Relaxed surfaces of CaPd4Au8 (I4/mmm)

Miller indices refer to the conventional cell with roughly a = 9.3 Å, c = 5.6 Å. A slab's termination, or an adsorbate's site, needn't be the most stable one. Unless it was free, the lattice is the bulk crystal's, which may come from another functional.

A (101) slab (16 Au, 2 Ca and 8 Pd atoms), relaxed in RPBE with the first 12 atoms held:
26
Lattice="7.226 0 0 1.1086 7.1404 0 0 0 23.369" pbc="T T F"
Au 4.762 0.633 9.935
Pd 6.672 2.62 9.935
Au 1.356 4.608 9.935
Pd 3.613 6.191 9.935
Au 4.071 3.487 10.737
Au 0.247 0.212 11.009
Au 2.962 0.49 12.36
Pd 5.563 1.671 12.36
Au 0.938 2.852 12.36
Pd 2.504 5.241 12.36
Ca 6.117 5.241 12.36
Au 3.653 3.13 13.71
Pd 3.534 0.044 7.476
Pd 0.585 3.485 7.476
Au 5.121 2.396 7.598
Au 3.153 4.693 7.598
Ca 8.272 7.087 7.957
Au 5.887 5.044 8.71
Au 2.131 1.826 9.06
Au 8.006 6.859 14.226
Pd 4.333 0.601 14.769
Pd 1.258 4.189 14.769
Au 1.722 1.475 14.911
Au 6.313 2.468 14.918
Au 3.407 5.86 14.918
Au 5.996 5.137 15.396

A (101) slab with O added as an adsorbate (16 Au, 2 Ca, 1 O and 8 Pd atoms), relaxed in RPBE with the first 13 atoms held:
27
Lattice="7.226 0 0 1.1086 7.1404 0 0 0 23.369" pbc="T T F"
Au 5.996 5.137 6.723
Au 1.722 1.475 7.208
Au 6.313 2.468 7.201
Au 3.407 5.86 7.201
Pd 4.333 0.601 7.35
Pd 1.258 4.189 7.35
Au 8.006 6.859 7.893
Au 3.653 3.13 8.409
Au 2.962 0.49 9.759
Pd 5.563 1.671 9.759
Au 0.938 2.852 9.759
Pd 2.504 5.241 9.759
Ca 6.117 5.241 9.759
Au 0.154 0.134 11.064
Au 4.17 3.569 11.284
Pd 3.67 6.174 12.129
Au 4.84 0.58 12.245
Au 2.127 1.818 12.201
Pd 6.693 2.716 12.242
Au 1.344 4.717 12.397
Au 5.939 5.181 13.507
Au 4.61 2.732 14.09
Ca 7.095 0.189 14.364
Pd 3.096 0.477 14.551
Pd 1.563 2.978 14.611
Au 3.225 5.092 14.659
O 1.413 1.187 15.52

A (101) slab with O added as an adsorbate (16 Au, 2 Ca, 1 O and 8 Pd atoms), relaxed in RPBE with the first 13 atoms held:
27
Lattice="7.226 0 0 1.1086 7.1404 0 0 0 23.369" pbc="T T F"
Au 5.996 5.137 6.723
Au 1.722 1.475 7.208
Au 6.313 2.468 7.201
Au 3.407 5.86 7.201
Pd 4.333 0.601 7.35
Pd 1.258 4.189 7.35
Au 8.006 6.859 7.893
Au 3.653 3.13 8.409
Au 2.962 0.49 9.759
Pd 5.563 1.671 9.759
Au 0.938 2.852 9.759
Pd 2.504 5.241 9.759
Ca 6.117 5.241 9.759
Au 0.298 0.266 11.076
Au 4.089 3.505 11.362
Pd 6.688 2.667 12.14
Au 4.841 0.532 12.168
Au 1.285 4.709 12.19
Pd 3.635 6.21 12.159
Au 2.261 1.904 12.975
Au 5.887 5.042 13.418
Ca 7.173 0.108 14.359
Au 4.789 2.41 14.406
Au 3.068 4.679 14.443
Pd 0.605 3.388 14.627
Pd 4.495 7.101 14.628
O 6.653 1.943 15.434

A (101) slab with O added as an adsorbate (16 Au, 2 Ca, 1 O and 8 Pd atoms), relaxed in RPBE with the first 13 atoms held:
27
Lattice="7.226 0 0 1.1086 7.1404 0 0 0 23.369" pbc="T T F"
Au 5.996 5.137 6.723
Au 1.722 1.475 7.208
Au 6.313 2.468 7.201
Au 3.407 5.86 7.201
Pd 4.333 0.601 7.35
Pd 1.258 4.189 7.35
Au 8.006 6.859 7.893
Au 3.653 3.13 8.409
Au 2.962 0.49 9.759
Pd 5.563 1.671 9.759
Au 0.938 2.852 9.759
Pd 2.504 5.241 9.759
Ca 6.117 5.241 9.759
Au 0.27 0.224 11.1
Au 4.106 3.521 11.384
Au 4.801 0.666 12.188
Pd 6.735 2.644 12.181
Au 1.385 4.632 12.165
Pd 3.657 6.242 12.187
Au 2.081 1.803 13.092
Au 5.902 5.071 13.327
Ca 1.081 6.965 14.408
Au 5.239 2.458 14.505
Pd 3.716 0.18 14.65
Pd 0.607 3.648 14.653
Au 3.508 4.847 14.678
O 1.647 5.161 15.579

A (101) slab (16 Au, 2 Ca and 8 Pd atoms), relaxed in RPBE with the first 13 atoms held:
26
Lattice="7.226 0 0 1.1086 7.1404 0 0 0 23.369" pbc="T T F"
Au 5.996 5.137 6.723
Au 1.722 1.475 7.208
Au 6.313 2.468 7.201
Au 3.407 5.86 7.201
Pd 4.333 0.601 7.35
Pd 1.258 4.189 7.35
Au 8.006 6.859 7.893
Au 3.653 3.13 8.409
Au 2.962 0.49 9.759
Pd 5.563 1.671 9.759
Au 0.938 2.852 9.759
Pd 2.504 5.241 9.759
Ca 6.117 5.241 9.759
Au 0.154 0.137 11.045
Au 4.171 3.574 11.303
Au 4.837 0.588 12.23
Au 2.129 1.804 12.212
Pd 3.658 6.163 12.172
Pd 6.675 2.694 12.299
Au 1.302 4.714 12.333
Au 5.955 5.184 13.53
Au 4.532 2.789 14.141
Ca 0.043 0.241 14.152
Pd 3.135 0.491 14.514
Pd 1.585 2.973 14.568
Au 3.221 5.166 14.793

A (101) slab with O2H added as an adsorbate (16 Au, 2 Ca, 1 H, 2 O and 8 Pd atoms), relaxed in RPBE with the first 13 atoms held:
29
Lattice="7.226 0 0 1.1086 7.1404 0 0 0 23.369" pbc="T T F"
Au 5.996 5.137 6.723
Au 1.722 1.475 7.208
Au 6.313 2.468 7.201
Au 3.407 5.86 7.201
Pd 4.333 0.601 7.35
Pd 1.258 4.189 7.35
Au 8.006 6.859 7.893
Au 3.653 3.13 8.409
Au 2.962 0.49 9.759
Pd 5.563 1.671 9.759
Au 0.938 2.852 9.759
Pd 2.504 5.241 9.759
Ca 6.117 5.241 9.759
Au 0.286 0.246 11.07
Au 4.116 3.509 11.331
Pd 6.691 2.684 12.144
Pd 3.695 6.192 12.129
Au 1.292 4.734 12.182
Au 4.871 0.564 12.25
Au 2.151 1.847 12.76
Au 5.962 5.095 13.507
Au 3.263 4.391 14.234
Au 5.223 2.348 14.5
Ca 1.265 7.121 14.483
Pd 3.4 0.104 14.607
Pd 0.656 3.393 14.579
O 1.762 0.658 15.95
O 2.1 6.694 16.666
H 2.791 6.016 16.79

A (101) slab with O2H added as an adsorbate (16 Au, 2 Ca, 1 H, 2 O and 8 Pd atoms), relaxed in RPBE with the first 13 atoms held:
29
Lattice="7.226 0 0 1.1086 7.1404 0 0 0 23.369" pbc="T T F"
Au 5.996 5.137 6.723
Au 1.722 1.475 7.208
Au 6.313 2.468 7.201
Au 3.407 5.86 7.201
Pd 4.333 0.601 7.35
Pd 1.258 4.189 7.35
Au 8.006 6.859 7.893
Au 3.653 3.13 8.409
Au 2.962 0.49 9.759
Pd 5.563 1.671 9.759
Au 0.938 2.852 9.759
Pd 2.504 5.241 9.759
Ca 6.117 5.241 9.759
Au 0.279 0.24 11.064
Au 4.106 3.532 11.333
Pd 6.682 2.72 12.117
Pd 3.697 6.198 12.14
Au 4.872 0.579 12.212
Au 1.315 4.733 12.246
Au 2.155 1.852 12.703
Au 5.98 5.149 13.541
Au 4.976 2.533 14.322
Ca 0.071 0.155 14.397
Au 3.158 4.749 14.474
Pd 3.435 0.166 14.602
Pd 0.632 3.329 14.597
O 0.777 1.653 15.973
O 2.15 1.133 16.389
H 2.606 1.981 16.555

A (101) slab (16 Au, 2 Ca and 8 Pd atoms), relaxed in RPBE with the first 13 atoms held:
26
Lattice="7.226 0 0 1.1086 7.1404 0 0 0 23.369" pbc="T T F"
Au 5.996 5.137 6.723
Au 1.722 1.475 7.208
Au 6.313 2.468 7.201
Au 3.407 5.86 7.201
Pd 4.333 0.601 7.35
Pd 1.258 4.189 7.35
Au 8.006 6.859 7.893
Au 3.653 3.13 8.409
Au 2.962 0.49 9.759
Pd 5.563 1.671 9.759
Au 0.938 2.852 9.759
Pd 2.504 5.241 9.759
Ca 6.117 5.241 9.759
Au 0.272 0.234 11.043
Au 4.116 3.527 11.374
Au 4.795 0.623 12.188
Pd 6.725 2.634 12.184
Au 1.348 4.646 12.186
Pd 3.634 6.243 12.184
Au 2.201 1.886 13.08
Au 5.9 5.054 13.413
Ca 8.322 7.137 14.129
Au 5.142 2.403 14.501
Au 3.166 4.701 14.49
Pd 3.548 0.053 14.647
Pd 0.596 3.499 14.647

A (100) slab (16 Au, 2 Ca and 8 Pd atoms), relaxed in RPBE with the first 12 atoms held:
26
Lattice="5.6606 0 0 0 9.4026 0 0 0 22.8673" pbc="T T F"
Ca 0 0 10.656
Au 2.83 2.084 10.656
Au 0 3.146 10.656
Au 0 6.257 10.656
Au 2.83 7.319 10.656
Au 2.83 4.701 12.211
Au 2.83 0 12.74
Pd 1.415 2.351 13.007
Pd 4.245 2.351 13.007
Pd 1.415 7.052 13.007
Pd 4.245 7.052 13.007
Au 0 4.701 13.274
Au 0 0 7.772
Pd 1.397 2.334 8.292
Pd 4.263 2.334 8.292
Au 0 4.701 8.253
Pd 1.397 7.068 8.292
Pd 4.263 7.068 8.292
Au 2.83 0 8.382
Au 2.83 4.701 8.489
Au 0 0 13.753
Ca 2.83 4.701 15.076
Au 2.83 1.791 15.402
Au 0 2.384 15.425
Au 0 7.018 15.425
Au 2.83 7.611 15.402

A (100) slab (16 Au, 2 Ca and 8 Pd atoms), relaxed in RPBE with the first 13 atoms held:
26
Lattice="5.6606 0 0 0 9.4026 0 0 0 22.8673" pbc="T T F"
Au 0 0 6.522
Pd 1.397 2.334 7.042
Pd 4.263 2.334 7.042
Au 0 4.701 7.003
Pd 1.397 7.068 7.042
Pd 4.263 7.068 7.042
Au 2.83 0 7.132
Au 2.83 4.701 7.239
Ca 0 0 9.406
Au 2.83 2.084 9.406
Au 0 3.146 9.406
Au 0 6.257 9.406
Au 2.83 7.319 9.406
Au 2.83 4.701 10.683
Au 2.83 0 11.458
Pd 1.417 2.38 11.769
Pd 4.243 2.38 11.769
Pd 1.417 7.022 11.769
Pd 4.243 7.022 11.769
Au 0 4.701 12.097
Au 0 0 12.487
Ca 2.83 4.701 13.65
Au 2.83 1.797 14.154
Au 0 2.357 14.181
Au 0 7.045 14.181
Au 2.83 7.606 14.154

A (100) slab (16 Au, 2 Ca and 8 Pd atoms), relaxed in RPBE with the first 13 atoms held:
26
Lattice="5.6606 0 0 0 9.4026 0 0 0 22.8673" pbc="T T F"
Au 2.83 1.791 6.216
Au 0 2.384 6.193
Au 0 7.018 6.193
Au 2.83 7.611 6.216
Ca 2.83 4.701 6.542
Au 0 0 7.864
Au 0 4.701 8.344
Pd 1.415 2.351 8.611
Pd 4.245 2.351 8.611
Pd 1.415 7.052 8.611
Pd 4.245 7.052 8.611
Au 2.83 0 8.878
Au 2.83 4.701 9.406
Ca 0 0 10.876
Au 2.83 2.21 11.011
Au 0 3.027 10.952
Au 0 6.376 10.952
Au 2.83 7.192 11.011
Au 2.83 4.701 13.103
Au 2.83 0 13.248
Au 0 4.701 13.298
Pd 1.397 2.34 13.366
Pd 4.264 2.34 13.366
Pd 1.397 7.063 13.366
Pd 4.264 7.063 13.366
Au 0 0 13.789

A (100) slab with O added as an adsorbate (32 Au, 4 Ca, 1 O and 16 Pd atoms), relaxed in RPBE with the first 26 atoms held:
53
Lattice="5.6606 9.4026 0 -5.6606 9.4026 0 0 0 22.8673" pbc="T T F"
Au 0 0 6.522
Au 0 9.403 6.522
Pd -1.397 2.334 7.042
Pd 1.397 2.334 7.042
Au 0 4.701 7.003
Pd -1.397 7.068 7.042
Pd 1.397 7.068 7.042
Pd -1.397 11.737 7.042
Pd 1.397 11.737 7.042
Au 0 14.104 7.003
Pd -1.397 16.471 7.042
Pd 1.397 16.471 7.042
Au -2.83 9.403 7.132
Au 2.83 9.403 7.132
Au -2.83 4.701 7.239
Au 2.83 4.701 7.239
Ca 0 0 9.406
Au 0 3.146 9.406
Au 0 6.257 9.406
Au -2.83 7.319 9.406
Au 2.83 7.319 9.406
Ca 0 9.403 9.406
Au -2.83 11.486 9.406
Au 2.83 11.486 9.406
Au 0 12.549 9.406
Au 0 15.659 9.406
Au -2.785 14.1 11.047
Au 2.785 14.1 11.047
Au -2.837 9.414 11.405
Au 2.837 9.414 11.405
Au 0 4.714 11.718
Pd -1.401 2.358 11.808
Pd 1.401 2.358 11.808
Pd -1.399 7.084 11.77
Pd 1.399 7.084 11.77
Pd -1.388 11.78 11.772
Pd 1.388 11.78 11.772
Pd -1.397 16.399 11.751
Pd 1.397 16.399 11.751
Au 0 14.099 12.456
Au 0 18.745 12.484
Au 0 9.436 12.711
Au -2.899 7.875 14.023
Au 2.899 7.875 14.023
Au -2.798 11.038 14.092
Au 2.798 11.038 14.092
Ca -1.953 4.719 14.177
Ca 1.953 4.719 14.177
Au 0 7.19 14.235
Au 0 11.805 14.234
Au 0 16.468 14.205
Au 0 2.056 14.277
O 0 5.111 14.994

A (100) slab with O added as an adsorbate (32 Au, 4 Ca, 1 O and 16 Pd atoms), relaxed in RPBE with the first 26 atoms held:
53
Lattice="5.6606 9.4026 0 -5.6606 9.4026 0 0 0 22.8673" pbc="T T F"
Au 0 0 6.522
Au 0 9.403 6.522
Pd -1.397 2.334 7.042
Pd 1.397 2.334 7.042
Au 0 4.701 7.003
Pd -1.397 7.068 7.042
Pd 1.397 7.068 7.042
Pd -1.397 11.737 7.042
Pd 1.397 11.737 7.042
Au 0 14.104 7.003
Pd -1.397 16.471 7.042
Pd 1.397 16.471 7.042
Au -2.83 9.403 7.132
Au 2.83 9.403 7.132
Au -2.83 4.701 7.239
Au 2.83 4.701 7.239
Ca 0 0 9.406
Au 0 3.146 9.406
Au 0 6.257 9.406
Au -2.83 7.319 9.406
Au 2.83 7.319 9.406
Ca 0 9.403 9.406
Au -2.83 11.486 9.406
Au 2.83 11.486 9.406
Au 0 12.549 9.406
Au 0 15.659 9.406
Au 2.629 14.097 10.662
Au -2.778 14.077 10.865
Au -2.837 9.358 11.4
Au 2.808 9.393 11.474
Pd -4.257 11.698 11.746
Pd -1.376 11.77 11.742
Pd -1.419 2.378 11.755
Pd -1.45 6.954 11.773
Pd 1.388 7.059 11.761
Pd 1.405 11.763 11.766
Pd -1.429 16.391 11.776
Pd 1.373 16.399 11.774
Au 0.053 4.678 11.936
Au -0.032 14.085 12.422
Au 5.619 9.382 12.524
Au -0.15 9.364 12.685
Ca -2.698 4.665 13.638
Ca 2.627 4.376 13.946
Au -2.483 10.645 14.038
Au -2.842 7.69 14.106
Au 2.909 11.11 14.101
Au -0.001 6.909 14.172
Au 2.825 7.419 14.156
Au 0.17 11.789 14.211
Au 0.001 16.438 14.212
Au -0.093 2.366 14.253
O -3.806 12.058 15.036

A (100) slab with O added as an adsorbate (32 Au, 4 Ca, 1 O and 16 Pd atoms), relaxed in RPBE with the first 26 atoms held:
53
Lattice="5.6606 9.4026 0 -5.6606 9.4026 0 0 0 22.8673" pbc="T T F"
Au 0 0 6.522
Au 0 9.403 6.522
Pd -1.397 2.334 7.042
Pd 1.397 2.334 7.042
Au 0 4.701 7.003
Pd -1.397 7.068 7.042
Pd 1.397 7.068 7.042
Pd -1.397 11.737 7.042
Pd 1.397 11.737 7.042
Au 0 14.104 7.003
Pd -1.397 16.471 7.042
Pd 1.397 16.471 7.042
Au -2.83 9.403 7.132
Au 2.83 9.403 7.132
Au -2.83 4.701 7.239
Au 2.83 4.701 7.239
Ca 0 0 9.406
Au 0 3.146 9.406
Au 0 6.257 9.406
Au -2.83 7.319 9.406
Au 2.83 7.319 9.406
Ca 0 9.403 9.406
Au -2.83 11.486 9.406
Au 2.83 11.486 9.406
Au 0 12.549 9.406
Au 0 15.659 9.406
Au -2.757 14.104 11.011
Au 2.757 14.104 11.011
Au -2.83 9.403 11.404
Au 2.83 9.403 11.404
Au 0 4.701 11.71
Pd -1.405 2.344 11.778
Pd 1.405 2.344 11.778
Pd -1.405 7.059 11.778
Pd 1.405 7.059 11.778
Pd -1.387 11.786 11.764
Pd 1.387 11.786 11.764
Pd -1.387 16.422 11.764
Pd 1.387 16.422 11.764
Au 0 14.104 12.482
Au 0 9.42 12.671
Au 0 18.788 12.671
Au -2.873 7.835 14.049
Au 2.873 7.835 14.049
Au -2.787 10.97 14.049
Au 2.787 10.97 14.049
Ca -2.041 4.701 14.105
Ca 2.041 4.701 14.105
Au 0 2.261 14.235
Au 0 7.142 14.235
Au 0 11.774 14.227
Au 0 16.434 14.227
O 0 4.701 14.831

A (100) slab (32 Au, 4 Ca and 16 Pd atoms), relaxed in RPBE with the first 26 atoms held:
52
Lattice="5.6606 9.4026 0 -5.6606 9.4026 0 0 0 22.8673" pbc="T T F"
Au 0 0 6.522
Au 0 9.403 6.522
Pd -1.397 2.334 7.042
Pd 1.397 2.334 7.042
Au 0 4.701 7.003
Pd -1.397 7.068 7.042
Pd 1.397 7.068 7.042
Pd -1.397 11.737 7.042
Pd 1.397 11.737 7.042
Au 0 14.104 7.003
Pd -1.397 16.471 7.042
Pd 1.397 16.471 7.042
Au -2.83 9.403 7.132
Au 2.83 9.403 7.132
Au -2.83 4.701 7.239
Au 2.83 4.701 7.239
Ca 0 0 9.406
Au 0 3.146 9.406
Au 0 6.257 9.406
Au -2.83 7.319 9.406
Au 2.83 7.319 9.406
Ca 0 9.403 9.406
Au -2.83 11.486 9.406
Au 2.83 11.486 9.406
Au 0 12.549 9.406
Au 0 15.659 9.406
Au -2.804 4.701 10.682
Au 2.804 4.701 10.682
Au -2.83 9.402 11.46
Au 2.83 9.402 11.46
Pd -1.414 2.383 11.765
Pd 1.414 2.383 11.765
Pd -1.414 7.019 11.766
Pd 1.414 7.019 11.766
Pd -1.417 11.783 11.763
Pd 1.417 11.783 11.763
Pd -1.417 16.424 11.764
Pd 1.417 16.424 11.764
Au 0 14.104 12.076
Au 0 4.701 12.171
Au 0 0.001 12.504
Au 0 9.402 12.504
Ca -2.804 14.101 13.65
Ca 2.804 14.101 13.65
Au -2.831 7.634 14.133
Au 2.831 7.634 14.133
Au -2.83 11.165 14.13
Au 2.83 11.165 14.13
Au 0 2.364 14.181
Au 0 7.039 14.182
Au 0 11.772 14.175
Au 0 16.437 14.175

A (100) slab with O2H added as an adsorbate (32 Au, 4 Ca, 1 H, 2 O and 16 Pd atoms), relaxed in RPBE with the first 26 atoms held:
55
Lattice="5.6606 9.4026 0 -5.6606 9.4026 0 0 0 22.8673" pbc="T T F"
Au 0 0 6.522
Au 0 9.403 6.522
Pd -1.397 2.334 7.042
Pd 1.397 2.334 7.042
Au 0 4.701 7.003
Pd -1.397 7.068 7.042
Pd 1.397 7.068 7.042
Pd -1.397 11.737 7.042
Pd 1.397 11.737 7.042
Au 0 14.104 7.003
Pd -1.397 16.471 7.042
Pd 1.397 16.471 7.042
Au -2.83 9.403 7.132
Au 2.83 9.403 7.132
Au -2.83 4.701 7.239
Au 2.83 4.701 7.239
Ca 0 0 9.406
Au 0 3.146 9.406
Au 0 6.257 9.406
Au -2.83 7.319 9.406
Au 2.83 7.319 9.406
Ca 0 9.403 9.406
Au -2.83 11.486 9.406
Au 2.83 11.486 9.406
Au 0 12.549 9.406
Au 0 15.659 9.406
Au -2.741 14.11 10.674
Au 2.766 14.106 10.898
Au -2.791 9.41 11.398
Au 2.847 9.371 11.353
Pd 1.409 2.347 11.748
Pd 1.386 11.802 11.749
Pd -1.405 7.026 11.768
Pd 1.427 7.003 11.773
Pd 4.229 11.743 11.781
Pd -1.407 11.863 11.767
Pd -1.386 16.376 11.786
Pd 1.398 16.439 11.769
Au -0.007 4.684 11.925
Au 0.004 9.418 12.519
Au 0.073 14.114 12.541
Au 0.004 0.037 12.662
Ca 2.718 4.662 13.645
Au 2.668 10.693 13.945
Ca -2.547 4.629 14.033
Au -2.826 7.832 14.044
Au -2.823 10.962 14.043
Au 2.858 7.748 14.094
Au 0.07 2.487 14.163
Au 0.025 7.122 14.182
Au -0.045 11.72 14.206
Au 0.021 16.484 14.225
O -0.908 4.143 15.512
O -2.189 3.874 16.271
H 3.504 12.306 16.391

A (100) slab with O2H added as an adsorbate (32 Au, 4 Ca, 1 H, 2 O and 16 Pd atoms), relaxed in RPBE with the first 26 atoms held:
55
Lattice="5.6606 9.4026 0 -5.6606 9.4026 0 0 0 22.8673" pbc="T T F"
Au 0 2.384 6.193
Au 0 7.018 6.193
Au -2.83 7.611 6.216
Au 2.83 7.611 6.216
Au -2.83 11.194 6.216
Au 2.83 11.194 6.216
Au 0 11.787 6.193
Au 0 16.421 6.193
Ca -2.83 4.701 6.542
Ca 2.83 4.701 6.542
Au 0 0 7.864
Au 0 9.403 7.864
Au 0 4.701 8.344
Au 0 14.104 8.344
Pd -1.415 2.351 8.611
Pd 1.415 2.351 8.611
Pd -4.245 7.052 8.611
Pd -1.415 7.052 8.611
Pd 1.415 7.052 8.611
Pd 4.245 7.052 8.611
Pd -1.415 11.753 8.611
Pd 1.415 11.753 8.611
Au -2.83 9.403 8.878
Au 2.83 9.403 8.878
Au -2.83 4.701 9.406
Au 2.83 4.701 9.406
Ca 0.064 0.135 10.862
Au -0.002 3.153 10.921
Ca -0.064 9.538 10.862
Au 0.002 12.555 10.921
Au 0.039 6.541 11.027
Au -2.83 7.15 11.018
Au 2.83 7.17 11.026
Au -2.83 11.577 10.988
Au 2.83 11.615 10.989
Au -0.039 15.944 11.027
Au -2.83 14.051 12.828
Au 2.83 9.403 12.977
Au -2.83 9.402 13.187
Au 2.83 14.087 13.177
Pd 1.384 2.328 13.325
Au -0.022 4.688 13.301
Pd -1.384 11.731 13.325
Pd 1.397 11.718 13.336
Pd 4.264 11.718 13.336
Au 0.022 14.091 13.301
Pd -1.41 7.055 13.39
Pd 1.41 16.458 13.39
Pd 1.41 7.016 13.489
Pd -1.41 16.418 13.489
Au -0.007 9.387 13.773
Au 0.007 18.789 13.773
O 2.83 6.918 15.129
H 2.83 8.768 15.655
O 2.83 7.931 16.169

A (100) slab (32 Au, 4 Ca and 16 Pd atoms), relaxed in RPBE with the first 26 atoms held:
52
Lattice="5.6606 9.4026 0 -5.6606 9.4026 0 0 0 22.8673" pbc="T T F"
Au 0 0 6.522
Au 0 9.403 6.522
Pd -1.397 2.334 7.042
Pd 1.397 2.334 7.042
Au 0 4.701 7.003
Pd -1.397 7.068 7.042
Pd 1.397 7.068 7.042
Pd -1.397 11.737 7.042
Pd 1.397 11.737 7.042
Au 0 14.104 7.003
Pd -1.397 16.471 7.042
Pd 1.397 16.471 7.042
Au -2.83 9.403 7.132
Au 2.83 9.403 7.132
Au -2.83 4.701 7.239
Au 2.83 4.701 7.239
Ca 0 0 9.406
Au 0 3.146 9.406
Au 0 6.257 9.406
Au -2.83 7.319 9.406
Au 2.83 7.319 9.406
Ca 0 9.403 9.406
Au -2.83 11.486 9.406
Au 2.83 11.486 9.406
Au 0 12.549 9.406
Au 0 15.659 9.406
Au -2.825 14.102 10.689
Au 2.825 14.106 10.688
Au 2.83 9.403 11.41
Au -2.83 9.402 11.473
Pd -1.414 2.381 11.76
Pd 1.419 2.382 11.77
Pd -1.419 7.021 11.77
Pd 1.414 7.023 11.76
Pd -1.417 11.784 11.771
Pd 1.414 11.784 11.761
Pd -1.414 16.424 11.762
Pd 1.417 16.423 11.771
Au 0.001 4.701 12.115
Au 0 14.104 12.137
Au 0.003 9.403 12.51
Au 5.657 9.403 12.509
Ca 2.825 4.832 13.657
Ca 2.836 13.972 13.656
Au 2.829 7.834 14.078
Au 2.832 10.971 14.078
Au -0.012 2.371 14.177
Au 0.012 7.033 14.177
Au -2.831 7.467 14.174
Au -2.83 11.337 14.174
Au 0.014 11.774 14.178
Au -0.014 16.436 14.178
